Relaxed point defects in Ga3NaLi2Mg6Te12 (I-42m)

Each is one defect in a periodic cell, named by the atoms that it adds and removes. Nearby atoms may have rearranged, and its site needn't be the most stable one. Unless it was free, the lattice is the bulk crystal's, which may come from another functional.

Ga in place of one Te atom (Ga13Li8Mg24Na4Te47, charge -2, atomic moments summing to 0.4 μB), relaxed in r2SCAN+rVV10:
96
Lattice="0 13.0262 0 13.0262 0 0 3.2566 3.2566 -18.2732" pbc="T T T"
Ga 9.838 9.814 -18.254
Na 6.549 13.071 -18.212
Na 12.964 6.354 -18.123
Te 8.341 8.247 -16.766
Te 14.817 14.789 -16.776
Te 4.833 4.733 -16.701
Te 14.81 8.248 -16.724
Te 4.783 11.224 -16.694
Te 11.311 11.317 -16.692
Te 11.163 4.652 -16.615
Te 8.273 14.676 -16.51
Mg 13.027 3.268 -15.201
Mg 3.298 6.489 -15.182
Mg 6.562 9.704 -15.185
Mg 13.053 9.764 -15.193
Mg 3.242 13.003 -15.199
Mg 6.504 3.124 -15.102
Mg 9.843 6.501 -15.149
Mg 9.731 12.947 -15.054
Te 14.603 4.946 -13.596
Te 8.026 4.98 -13.622
Te 4.979 8.04 -13.588
Te 11.492 8.106 -13.575
Te 14.593 11.448 -13.597
Te 11.528 14.531 -13.595
Te 8.05 11.36 -13.496
Te 4.893 14.504 -13.525
Li 9.745 3.224 -12.252
Ga 13.035 6.511 -12.171
Li 3.27 9.748 -12.176
Li 3.251 3.244 -12.106
Ga 6.511 6.478 -12.121
Li 9.776 9.714 -12.061
Ga 6.471 12.946 -12.109
Ga 13.046 12.998 -12.136
Te 11.419 4.959 -10.779
Te 4.963 4.929 -10.663
Te 14.602 8.06 -10.723
Te 11.475 11.451 -10.674
Te 14.613 14.527 -10.687
Te 8.034 14.565 -10.733
Te 8.05 8.036 -10.644
Te 4.943 11.374 -10.641
Mg 13.026 3.274 -9.248
Mg 9.698 12.99 -9.162
Mg 6.481 3.188 -9.071
Mg 3.236 6.484 -9.117
Mg 9.743 6.459 -9.106
Mg 13.013 9.706 -9.145
Mg 3.274 12.979 -9.087
Mg 6.493 9.692 -9.024
Te 11.302 1.714 -7.733
Te 1.607 4.826 -7.661
Te 11.308 8.18 -7.554
Te 1.694 11.232 -7.584
Te 4.759 1.667 -7.539
Te 8.167 4.81 -7.502
Te 8.178 11.326 -7.504
Te 4.827 8.077 -7.447
Li 12.845 12.894 -6.29
Ga 9.868 3.267 -6.187
Li 13.061 6.506 -6.124
Ga 3.24 9.701 -6.094
Ga 9.757 9.745 -6.096
Ga 3.167 3.323 -6.046
Li 6.462 13.102 -6.005
Li 6.421 6.358 -5.788
Te 1.374 1.642 -4.961
Te 8.388 1.728 -4.724
Te 11.358 4.845 -4.67
Te 4.748 11.29 -4.672
Te 1.718 8.169 -4.606
Te 8.219 8.216 -4.614
Te 11.315 11.274 -4.628
Ga 4.584 4.509 -4.471
Mg 7 3.762 -3.481
Mg 3.158 13.25 -3.43
Mg 13.081 3.248 -3.13
Mg 3.388 6.492 -3.075
Mg 9.926 6.64 -3.066
Mg 6.57 9.884 -3.062
Mg 13.149 9.841 -3.049
Mg 9.767 13.003 -3.038
Te 4.781 2.367 -2.74
Te 1.658 11.682 -1.6
Te 7.721 11.876 -1.613
Te 11.569 1.511 -1.538
Te 1.567 4.985 -1.509
Te 8.239 5.134 -1.452
Te 5.097 8.051 -1.53
Te 11.614 8.135 -1.456
Na 9.54 10.014 -0.171
Ga 5.807 0.452 -0.077
Na 3.539 2.995 -0.141
Ga 0.068 0.026 -0.013
Ga 0.041 6.484 -0.004

Ga in place of one Mg atom (Ga13Li8Mg23Na4Te48, charge -1), relaxed in r2SCAN+rVV10:
96
Lattice="0 13.0262 0 13.0262 0 0 3.2566 3.2566 -18.2732" pbc="T T T"
Ga 3.28 9.752 -18.227
Na 6.327 6.394 -18.119
Na 13.233 6.591 -18.119
Te 11.267 4.77 -16.789
Te 8.254 8.247 -16.786
Te 4.806 11.34 -16.781
Te 14.735 14.697 -16.795
Te 11.26 11.186 -16.684
Te 8.274 14.859 -16.689
Te 4.483 4.688 -16.597
Te 15.048 8.255 -16.495
Mg 12.948 3.157 -15.259
Mg 6.425 3.321 -15.195
Mg 9.768 6.514 -15.212
Mg 13.105 9.714 -15.161
Mg 6.63 9.898 -15.243
Mg 3.254 13.031 -15.201
Mg 9.783 13.041 -15.202
Ga 3.456 6.504 -14.642
Te 14.38 4.76 -13.571
Te 8.017 5.029 -13.641
Te 11.482 8.023 -13.626
Te 8.134 11.539 -13.59
Te 14.586 11.496 -13.59
Te 4.955 14.574 -13.606
Te 11.429 14.558 -13.597
Te 5.222 8.487 -13.39
Li 3.228 3.248 -12.166
Li 9.722 3.288 -12.217
Ga 12.952 6.387 -12.167
Ga 6.581 6.667 -12.151
Li 9.803 9.758 -12.195
Ga 6.52 13.045 -12.161
Ga 13.022 13.039 -12.16
Li 3.231 9.847 -12.057
Te 4.964 5.032 -10.812
Te 14.547 7.998 -10.779
Te 11.385 4.914 -10.651
Te 11.474 11.462 -10.717
Te 8.071 14.615 -10.717
Te 14.568 14.584 -10.685
Te 8.186 8.087 -10.63
Te 4.978 11.537 -10.645
Mg 6.48 3.313 -9.214
Mg 3.253 6.508 -9.196
Mg 13.033 9.724 -9.195
Mg 6.535 9.771 -9.165
Mg 9.765 13.027 -9.168
Mg 13.002 3.247 -9.122
Mg 3.241 13.054 -9.116
Mg 9.785 6.494 -9.047
Te 4.818 1.745 -7.6
Te 11.313 1.669 -7.555
Te 1.7 4.829 -7.592
Te 8.166 4.802 -7.554
Te 4.813 8.204 -7.619
Te 1.68 11.303 -7.601
Te 8.223 11.328 -7.581
Te 11.374 8.208 -7.537
Ga 3.252 9.753 -6.17
Li 6.506 13.036 -6.162
Ga 9.733 3.229 -6.138
Ga 3.262 3.282 -6.145
Li 6.492 6.531 -6.115
Li 13.037 6.482 -6.09
Ga 9.783 9.769 -6.142
Li 13.024 12.995 -6.102
Te 1.708 1.722 -4.711
Te 8.181 1.692 -4.679
Te 4.815 4.813 -4.671
Te 11.301 4.771 -4.698
Te 1.738 8.184 -4.699
Te 8.229 8.213 -4.688
Te 4.808 11.317 -4.732
Te 11.302 11.305 -4.661
Mg 6.504 9.77 -3.15
Mg 3.257 13.026 -3.162
Mg 13.015 3.236 -3.108
Mg 6.499 3.251 -3.082
Mg 3.261 6.491 -3.087
Mg 9.768 6.484 -3.12
Mg 13.018 9.705 -3.15
Mg 9.747 13.033 -3.11
Te 1.489 11.497 -1.683
Te 11.517 1.471 -1.582
Te 1.495 4.999 -1.557
Te 5.07 7.976 -1.58
Te 11.546 7.953 -1.575
Te 7.941 11.56 -1.587
Te 4.939 1.528 -1.549
Te 8.068 4.954 -1.531
Na 9.682 9.7 -0.073
Na 3.321 9.844 -0.076
Ga 13.03 12.952 -0.051
Ga 6.47 0.046 -0.026
Ga 6.544 6.46 -0.021

Mg in place of one Na atom (Ga27Li18Mg55Na8Te108, charge +1), relaxed in r2SCAN+rVV10:
216
Lattice="19.5393 0 0 0 19.5393 0 9.7697 9.7697 18.2732" pbc="T T T"
Na 9.772 3.247 0.004
Na 3.248 9.772 0.002
Mg 9.77 9.77 -0.001
Na 16.294 9.769 0.007
Na 9.77 16.293 0.004
Na 3.301 3.3 0.07
Ga 12.984 6.555 0.066
Ga 6.556 12.985 0.065
Na 16.235 16.234 0.058
Te 14.524 1.501 1.541
Te 18.038 5.016 1.547
Te 8.098 8.099 1.501
Te 11.444 11.443 1.497
Te 1.501 14.523 1.541
Te 5.015 18.038 1.546
Te 1.488 1.488 1.552
Te 7.996 1.477 1.558
Te 11.514 5.032 1.585
Te 5.121 5.12 1.577
Te 1.479 7.996 1.557
Te 14.506 8.024 1.585
Te 5.033 11.517 1.583
Te 18.063 11.541 1.562
Te 14.426 14.424 1.576
Te 8.025 14.508 1.584
Te 18.045 18.045 1.555
Te 11.543 18.06 1.56
Mg 6.532 3.259 3.105
Mg 13.039 3.25 3.114
Mg 19.537 3.254 3.102
Mg 3.259 6.532 3.105
Mg 9.782 6.529 3.149
Mg 16.29 6.504 3.115
Mg 6.529 9.783 3.148
Mg 13.011 9.76 3.147
Mg 19.542 9.768 3.113
Mg 3.25 13.039 3.114
Mg 9.76 13.012 3.146
Mg 16.283 13.01 3.109
Mg 6.504 16.291 3.114
Mg 13.011 16.282 3.107
Mg 19.545 16.285 3.103
Mg 3.253 19.537 3.102
Mg 9.77 19.54 3.112
Mg 16.284 19.545 3.103
Te 8.217 4.819 4.68
Te 14.738 4.805 4.676
Te 21.261 4.805 4.654
Te 4.819 8.217 4.68
Te 11.313 8.229 4.713
Te 17.82 8.23 4.671
Te 8.231 11.312 4.712
Te 14.721 11.324 4.681
Te 21.262 11.309 4.669
Te 4.806 14.737 4.675
Te 11.325 14.722 4.68
Te 17.82 14.736 4.659
Te 8.231 17.819 4.671
Te 14.736 17.819 4.659
Te 21.252 17.829 4.673
Te 4.805 21.261 4.654
Te 11.309 21.262 4.669
Te 17.829 21.252 4.673
Li 6.51 6.51 6.128
Li 13.035 6.503 6.117
Li 19.545 6.514 6.092
Ga 16.272 9.767 6.138
Ga 22.81 9.775 6.138
Li 6.504 13.035 6.115
Li 13.029 13.03 6.13
Li 19.535 13.023 6.092
Ga 9.767 16.271 6.138
Ga 16.28 16.279 6.129
Ga 22.795 16.284 6.132
Li 6.514 19.545 6.092
Li 13.023 19.535 6.091
Li 19.539 19.539 6.099
Ga 9.775 22.809 6.138
Ga 16.285 22.794 6.133
Ga 22.802 22.802 6.126
Ga 9.773 9.772 6.183
Te 4.816 4.815 7.574
Te 11.332 4.822 7.575
Te 17.844 4.822 7.561
Te 8.205 8.205 7.59
Te 14.718 8.207 7.571
Te 21.243 8.212 7.561
Te 4.824 11.332 7.575
Te 11.336 11.336 7.597
Te 17.839 11.329 7.564
Te 8.207 14.716 7.571
Te 14.725 14.725 7.574
Te 21.237 14.715 7.557
Te 4.823 17.843 7.56
Te 11.328 17.839 7.564
Te 17.841 17.84 7.56
Te 8.213 21.241 7.559
Te 14.717 21.234 7.558
Te 21.24 21.24 7.552
Mg 16.285 6.512 9.135
Mg 22.796 6.516 9.138
Mg 19.54 9.769 9.136
Mg 16.284 13.024 9.139
Mg 22.792 13.025 9.134
Mg 6.513 16.284 9.134
Mg 13.024 16.284 9.139
Mg 19.538 16.276 9.12
Mg 9.769 19.54 9.136
Mg 16.278 19.537 9.12
Mg 22.799 19.544 9.117
Mg 6.518 22.795 9.138
Mg 13.026 22.791 9.134
Mg 19.544 22.799 9.118
Mg 9.773 6.51 9.152
Mg 6.509 9.773 9.153
Mg 13.033 9.765 9.153
Mg 9.765 13.033 9.154
Te 11.468 8.071 10.716
Te 17.98 8.068 10.71
Te 24.485 8.076 10.713
Te 8.071 11.468 10.716
Te 14.594 11.465 10.714
Te 21.099 11.469 10.711
Te 11.466 14.594 10.714
Te 17.978 14.593 10.7
Te 24.493 14.583 10.699
Te 8.068 17.98 10.709
Te 14.593 17.978 10.7
Te 21.105 17.976 10.68
Te 11.469 21.099 10.711
Te 17.976 21.104 10.68
Te 24.485 21.101 10.698
Te 8.076 24.486 10.713
Te 14.583 24.492 10.699
Te 21.102 24.485 10.698
Ga 6.515 6.515 12.136
Ga 13.029 6.508 12.144
Ga 19.544 6.502 12.133
Ga 6.509 13.029 12.144
Ga 13.026 13.026 12.138
Ga 19.537 13.037 12.134
Li 22.8 16.282 12.144
Ga 6.502 19.544 12.133
Ga 13.038 19.536 12.134
Ga 19.54 19.54 12.093
Li 16.281 22.8 12.144
Li 9.77 9.771 12.173
Li 16.286 9.766 12.181
Li 22.796 9.777 12.183
Li 9.765 16.286 12.182
Li 16.274 16.275 12.156
Li 9.776 22.796 12.183
Li 22.806 22.807 12.155
Te 14.573 8.048 13.613
Te 8.059 8.059 13.595
Te 21.079 8.05 13.6
Te 11.482 11.482 13.596
Te 18.001 11.491 13.603
Te 24.504 11.493 13.619
Te 8.049 14.573 13.614
Te 14.575 14.574 13.595
Te 21.092 14.589 13.589
Te 11.492 18 13.603
Te 17.998 17.997 13.561
Te 24.493 17.988 13.592
Te 8.052 21.078 13.6
Te 14.589 21.092 13.589
Te 21.084 21.083 13.56
Te 11.493 24.504 13.618
Te 17.988 24.492 13.592
Te 24.507 24.506 13.595
Mg 19.53 16.298 15.126
Mg 16.298 19.529 15.126
Mg 22.783 19.552 15.125
Mg 19.552 22.782 15.125
Mg 13.022 9.773 15.166
Mg 19.538 9.768 15.158
Mg 26.053 9.763 15.166
Mg 9.773 13.022 15.167
Mg 16.273 13.021 15.157
Mg 22.775 13.029 15.165
Mg 13.021 16.272 15.157
Mg 26.048 16.296 15.164
Mg 9.768 19.537 15.157
Mg 13.029 22.776 15.165
Mg 26.058 22.803 15.154
Mg 16.296 26.047 15.164
Mg 9.763 26.053 15.166
Mg 22.804 26.057 15.154
Te 21.308 11.248 16.709
Te 14.784 11.271 16.723
Te 27.815 11.258 16.714
Te 11.272 14.784 16.724
Te 17.796 14.801 16.689
Te 24.189 14.884 16.698
Te 14.801 17.795 16.689
Te 27.826 17.766 16.709
Te 11.249 21.308 16.709
Te 24.28 21.283 16.691
Te 14.884 24.188 16.698
Te 21.285 24.278 16.691
Te 27.807 24.29 16.721
Te 11.258 27.816 16.714
Te 17.766 27.826 16.709
Te 24.29 27.806 16.722
Te 21.214 17.868 16.774
Te 17.869 21.214 16.773
Na 26.01 13.073 18.206
Ga 16.327 16.326 18.205
Ga 22.758 22.755 18.207
Na 13.073 26.01 18.206
Ga 16.27 9.768 18.269
Ga 22.806 9.769 18.269
Ga 9.768 16.27 18.269
Ga 9.77 22.805 18.269
Ga 29.305 29.305 18.271

Li in place of one Mg atom (Ga27Li19Mg53Na9Te108, charge -1), relaxed in r2SCAN+rVV10:
216
Lattice="19.5393 0 0 0 19.5393 0 9.7697 9.7697 18.2732" pbc="T T T"
Ga 6.505 0 0
Ga 13.04 0.004 0.006
Na 3.205 3.23 0.031
Na 9.77 3.256 0
Na 16.338 3.277 0.027
Ga 6.499 6.504 0.006
Ga 13.033 6.506 0
Ga 19.489 6.501 0.037
Na 3.256 9.767 0.001
Na 9.775 9.766 0.005
Na 16.286 9.766 0.006
Ga 6.51 13.02 -0.002
Ga 19.537 13.023 0.004
Na 3.257 16.286 0.007
Na 9.768 16.287 0.007
Na 16.286 16.282 0.006
Ga 0.049 19.547 0.042
Te 1.442 1.498 1.611
Te 7.997 1.487 1.56
Te 14.528 1.482 1.56
Te 5.011 5.03 1.562
Te 11.543 5.021 1.563
Te 18.094 5.014 1.607
Te 1.492 8.006 1.552
Te 7.997 7.996 1.56
Te 14.507 7.997 1.564
Te 5.027 11.539 1.565
Te 11.542 11.54 1.566
Te 18.056 11.536 1.571
Te 1.483 14.509 1.567
Te 7.997 14.507 1.561
Te 14.511 14.505 1.562
Te 18.047 18.042 1.559
Te 5.034 18.05 1.568
Te 11.545 18.053 1.564
Mg 6.493 3.252 3.113
Mg 13.049 3.258 3.114
Li 19.536 3.258 3.113
Mg 3.217 6.492 3.147
Mg 9.771 6.509 3.109
Mg 16.306 6.481 3.08
Mg 19.547 9.75 3.115
Mg 6.512 9.764 3.115
Mg 13.031 9.765 3.112
Mg 3.253 13.025 3.118
Mg 9.77 13.026 3.113
Mg 16.287 13.026 3.118
Mg 6.514 16.283 3.113
Mg 13.031 16.283 3.114
Mg 19.536 16.297 3.115
Mg 9.77 19.543 3.109
Mg 3.235 19.571 3.079
Mg 16.32 19.559 3.149
Te 21.223 4.768 4.64
Te 17.853 21.285 4.639
Te 8.223 4.799 4.672
Te 14.74 4.805 4.686
Te 4.802 8.226 4.675
Te 11.314 8.224 4.677
Te 17.825 8.215 4.679
Te 8.226 11.314 4.678
Te 14.74 11.311 4.679
Te 21.248 11.315 4.683
Te 4.802 14.739 4.679
Te 11.316 14.736 4.678
Te 17.832 14.736 4.683
Te 8.228 17.828 4.678
Te 14.737 17.824 4.677
Te 21.256 17.836 4.678
Te 4.8 21.248 4.684
Te 11.318 21.252 4.673
Ga 22.774 3.301 6.098
Li 6.508 6.51 6.106
Li 13.033 6.504 6.1
Li 19.565 6.468 6.081
Ga 9.771 9.767 6.138
Ga 16.29 9.759 6.134
Ga 22.795 9.763 6.137
Li 6.509 13.024 6.105
Li 13.031 13.024 6.106
Li 19.54 13.026 6.113
Ga 9.77 16.282 6.138
Ga 16.285 16.288 6.138
Ga 22.791 16.294 6.133
Li 6.505 19.546 6.099
Li 13.03 19.54 6.108
Li 19.515 19.585 6.077
Ga 9.77 22.795 6.133
Ga 16.306 22.752 6.1
Te 4.828 4.816 7.575
Te 11.328 4.814 7.573
Te 17.834 4.806 7.564
Te 8.209 8.207 7.57
Te 14.723 8.206 7.573
Te 21.233 8.205 7.57
Te 4.817 11.328 7.574
Te 11.332 11.329 7.573
Te 17.843 11.326 7.576
Te 8.207 14.72 7.57
Te 14.725 14.722 7.573
Te 21.239 14.724 7.574
Te 4.818 17.844 7.575
Te 11.329 17.842 7.574
Te 17.847 17.846 7.571
Te 8.211 21.234 7.57
Te 14.712 21.235 7.575
Te 21.247 21.246 7.561
Mg 9.77 6.509 9.138
Mg 16.289 6.496 9.127
Mg 22.8 6.504 9.129
Mg 6.51 9.766 9.139
Mg 13.029 9.764 9.138
Mg 19.54 9.762 9.138
Mg 9.769 13.025 9.139
Mg 16.283 13.024 9.137
Mg 22.794 13.025 9.137
Mg 6.51 16.283 9.139
Mg 13.029 16.281 9.139
Mg 19.538 16.286 9.137
Mg 9.767 19.54 9.138
Mg 16.277 19.545 9.128
Mg 22.787 19.553 9.127
Mg 6.509 22.798 9.134
Mg 13.028 22.788 9.135
Mg 19.539 22.793 9.114
Te 11.463 8.072 10.707
Te 17.973 8.07 10.706
Te 24.487 8.072 10.706
Te 8.074 11.461 10.705
Te 14.586 11.464 10.707
Te 21.1 11.462 10.708
Te 11.464 14.586 10.705
Te 17.978 14.586 10.706
Te 24.491 14.583 10.707
Te 8.075 17.975 10.708
Te 14.59 17.975 10.705
Te 21.104 17.978 10.706
Te 11.461 21.097 10.708
Te 17.978 21.101 10.703
Te 24.492 21.098 10.707
Te 8.076 24.488 10.707
Te 14.584 24.489 10.705
Te 21.098 24.486 10.703
Ga 6.515 6.514 12.135
Ga 13.028 6.511 12.138
Ga 19.541 6.51 12.132
Ga 6.517 13.026 12.143
Ga 13.024 13.024 12.143
Ga 19.54 13.026 12.138
Ga 6.512 19.539 12.138
Ga 13.027 19.536 12.135
Ga 19.539 19.54 12.132
Li 9.772 9.77 12.176
Li 16.284 9.77 12.172
Li 22.798 9.77 12.174
Li 9.77 16.282 12.176
Li 16.282 16.282 12.173
Li 22.796 16.282 12.171
Li 9.77 22.795 12.17
Li 16.283 22.794 12.169
Li 22.795 22.796 12.17
Te 8.059 8.055 13.595
Te 14.572 8.06 13.597
Te 21.084 8.057 13.596
Te 11.479 11.483 13.604
Te 17.995 11.482 13.599
Te 24.512 11.476 13.6
Te 8.062 14.569 13.601
Te 14.57 14.574 13.597
Te 21.086 14.57 13.598
Te 11.484 17.996 13.598
Te 17.997 17.993 13.597
Te 24.509 17.99 13.597
Te 8.059 21.087 13.592
Te 14.572 21.083 13.597
Te 21.085 21.082 13.599
Te 11.481 24.503 13.593
Te 17.995 24.506 13.598
Te 24.508 24.507 13.596
Mg 13.019 9.763 15.171
Mg 19.539 9.767 15.162
Mg 26.067 9.772 15.174
Mg 9.768 13.024 15.19
Mg 16.276 13.024 15.163
Mg 22.799 13.022 15.163
Mg 13.01 16.271 15.173
Mg 19.537 16.279 15.163
Mg 26.057 16.283 15.171
Mg 9.765 19.537 15.161
Mg 16.28 19.533 15.16
Mg 22.795 19.532 15.159
Mg 13.023 22.792 15.16
Mg 19.538 22.793 15.16
Mg 26.052 22.793 15.16
Mg 9.772 26.05 15.162
Mg 16.28 26.051 15.159
Mg 22.796 26.052 15.16
Te 21.312 11.25 16.709
Te 27.839 11.232 16.718
Te 14.789 11.261 16.714
Te 11.24 14.811 16.72
Te 17.763 14.796 16.708
Te 24.287 14.785 16.713
Te 14.797 17.764 16.704
Te 21.311 17.762 16.708
Te 27.822 17.779 16.699
Te 11.253 21.31 16.708
Te 17.769 21.303 16.71
Te 24.28 21.306 16.707
Te 14.795 24.278 16.709
Te 21.306 24.281 16.71
Te 27.821 24.274 16.708
Te 11.255 27.808 16.702
Te 17.764 27.822 16.707
Te 24.28 27.818 16.706
Ga 22.795 22.793 18.271

Mg in place of one Ga atom (Ga26Li18Mg55Na9Te108, charge -1), relaxed in r2SCAN+rVV10:
216
Lattice="19.5393 0 0 0 19.5393 0 9.7697 9.7697 18.2732" pbc="T T T"
Na 9.783 3.243 0.022
Na 3.257 3.258 0.006
Na 16.281 3.258 0.001
Ga 6.496 6.496 0.004
Na 3.243 9.783 0.022
Na 16.299 9.759 0.022
Ga 13.041 13.04 0.003
Na 3.258 16.28 0.001
Na 9.759 16.299 0.022
Na 16.282 16.282 0.008
Ga 19.537 19.538 0.003
Te 11.54 11.541 1.549
Te 1.484 1.484 1.566
Te 7.989 1.479 1.566
Te 14.511 1.486 1.565
Te 5.018 5.018 1.585
Te 11.542 5.04 1.559
Te 18.051 5.026 1.567
Te 1.478 7.99 1.566
Te 7.995 7.995 1.553
Te 14.501 7.998 1.556
Te 5.039 11.542 1.559
Te 18.06 11.55 1.57
Te 1.485 14.512 1.565
Te 7.997 14.502 1.557
Te 14.517 14.518 1.584
Te 5.024 18.051 1.567
Te 11.548 18.061 1.57
Te 18.053 18.056 1.57
Mg 6.509 3.252 3.122
Mg 13.022 3.265 3.105
Mg 19.537 3.255 3.122
Mg 3.251 6.51 3.121
Mg 9.766 6.518 3.104
Mg 16.275 6.52 3.106
Mg 6.518 9.766 3.104
Mg 13.024 9.776 3.103
Mg 19.54 9.77 3.109
Mg 3.265 13.023 3.105
Mg 9.776 13.025 3.102
Mg 16.289 13.034 3.122
Mg 6.518 16.276 3.106
Mg 13.032 16.29 3.122
Mg 19.544 16.286 3.122
Mg 3.254 19.538 3.122
Mg 9.768 19.541 3.109
Mg 16.285 19.546 3.123
Te 8.225 4.806 4.675
Te 14.729 4.811 4.663
Te 21.251 4.797 4.683
Te 4.805 8.226 4.675
Te 11.316 8.228 4.672
Te 17.821 8.234 4.668
Te 8.227 11.316 4.672
Te 14.736 11.317 4.675
Te 21.259 11.307 4.667
Te 4.809 14.731 4.663
Te 11.316 14.737 4.675
Te 17.829 14.746 4.684
Te 8.233 17.821 4.668
Te 14.745 17.83 4.684
Te 21.253 17.828 4.687
Te 4.796 21.252 4.683
Te 11.306 21.259 4.667
Te 17.827 21.255 4.687
Li 6.51 6.512 6.105
Li 13.024 6.515 6.101
Li 19.545 6.53 6.085
Ga 9.77 9.77 6.133
Ga 16.279 9.772 6.139
Ga 22.8 9.769 6.138
Li 6.513 13.025 6.101
Li 13.028 13.03 6.106
Li 19.533 13.01 6.084
Ga 9.772 16.28 6.138
Ga 22.807 16.273 6.136
Li 6.529 19.546 6.085
Li 13.009 19.534 6.084
Li 19.541 19.542 6.137
Ga 9.768 22.801 6.138
Ga 16.272 22.809 6.135
Ga 16.297 16.298 6.161
Ga 22.784 22.785 6.159
Te 17.839 4.86 7.522
Te 21.239 14.682 7.521
Te 4.858 17.839 7.523
Te 14.681 21.241 7.52
Te 4.819 4.82 7.571
Te 11.329 4.822 7.571
Te 8.209 8.21 7.566
Te 14.716 8.21 7.569
Te 21.236 8.212 7.568
Te 4.821 11.33 7.571
Te 11.33 11.331 7.568
Te 17.843 11.329 7.57
Te 8.209 14.718 7.569
Te 14.721 14.723 7.569
Te 11.327 17.844 7.57
Te 17.844 17.845 7.604
Te 8.211 21.237 7.568
Te 21.239 21.24 7.603
Mg 9.766 6.514 9.137
Mg 16.284 6.511 9.135
Mg 22.788 6.507 9.142
Mg 6.513 9.767 9.137
Mg 13.024 9.771 9.138
Mg 19.538 9.768 9.144
Mg 9.77 13.026 9.137
Mg 16.288 13.033 9.142
Mg 22.791 13.028 9.135
Mg 6.511 16.285 9.135
Mg 13.032 16.29 9.142
Mg 19.603 16.278 9.133
Mg 9.768 19.54 9.144
Mg 22.799 19.476 9.133
Mg 16.278 19.606 9.133
Mg 6.506 22.789 9.142
Mg 13.028 22.792 9.134
Mg 19.474 22.801 9.132
Te 11.457 8.08 10.705
Te 17.976 8.072 10.708
Te 24.491 8.075 10.703
Te 8.079 11.459 10.705
Te 14.585 11.464 10.703
Te 21.1 11.465 10.706
Te 11.464 14.586 10.703
Te 17.99 14.59 10.689
Te 24.497 14.58 10.704
Te 21.196 17.882 10.658
Te 8.072 17.977 10.708
Te 14.589 17.993 10.688
Te 11.464 21.103 10.707
Te 24.488 21.088 10.688
Te 17.88 21.201 10.659
Te 8.074 24.492 10.703
Te 14.578 24.498 10.704
Te 21.087 24.489 10.688
Ga 6.515 6.516 12.138
Ga 13.023 6.517 12.133
Ga 19.54 6.5 12.138
Ga 6.516 13.024 12.133
Ga 13.024 13.024 12.139
Ga 19.538 13.037 12.136
Ga 6.501 19.541 12.137
Ga 13.036 19.54 12.136
Mg 19.538 19.541 12.117
Li 9.769 9.771 12.171
Li 16.284 9.77 12.17
Li 22.794 9.771 12.17
Li 9.769 16.285 12.17
Li 16.275 16.28 12.176
Li 22.803 16.278 12.17
Li 9.769 22.797 12.171
Li 16.273 22.805 12.172
Li 22.8 22.802 12.177
Te 8.063 8.064 13.594
Te 14.57 8.059 13.597
Te 21.087 8.059 13.594
Te 11.476 11.476 13.596
Te 17.992 11.482 13.594
Te 24.509 11.481 13.596
Te 8.059 14.571 13.595
Te 14.563 14.565 13.598
Te 21.069 14.572 13.613
Te 17.91 17.91 13.63
Te 11.481 17.993 13.594
Te 24.505 18.011 13.617
Te 8.059 21.088 13.594
Te 14.571 21.069 13.615
Te 21.17 21.17 13.63
Te 11.481 24.51 13.597
Te 18.011 24.504 13.618
Te 24.515 24.515 13.596
Mg 13.023 9.766 15.159
Mg 19.536 9.768 15.152
Mg 26.052 9.771 15.158
Mg 9.766 13.024 15.159
Mg 16.282 13.025 15.162
Mg 22.788 13.031 15.154
Mg 13.024 16.283 15.162
Mg 19.47 16.281 15.161
Mg 26.044 16.287 15.153
Mg 9.767 19.537 15.152
Mg 16.282 19.47 15.162
Mg 22.793 19.607 15.164
Mg 13.03 22.788 15.155
Mg 19.607 22.792 15.164
Mg 26.05 22.795 15.162
Mg 16.287 26.044 15.154
Mg 9.77 26.053 15.158
Mg 22.794 26.051 15.162
Te 21.31 11.25 16.705
Te 14.788 11.252 16.708
Te 27.822 11.254 16.711
Te 11.252 14.789 16.709
Te 24.281 14.794 16.708
Te 21.309 17.766 16.675
Te 27.824 17.763 16.706
Te 11.25 21.31 16.706
Te 17.767 21.308 16.675
Te 14.794 24.281 16.708
Te 27.823 24.288 16.708
Te 11.253 27.822 16.711
Te 17.763 27.824 16.706
Te 24.287 27.823 16.708
Te 17.757 14.753 16.756
Te 14.753 17.757 16.756
Te 24.323 21.318 16.757
Te 21.319 24.323 16.757
Ga 22.78 16.297 18.247
Na 19.534 19.533 18.247
Ga 16.298 22.78 18.247
Ga 22.8 9.771 18.269
Ga 29.304 16.276 18.27
Ga 9.77 22.8 18.269
Ga 16.275 29.305 18.27
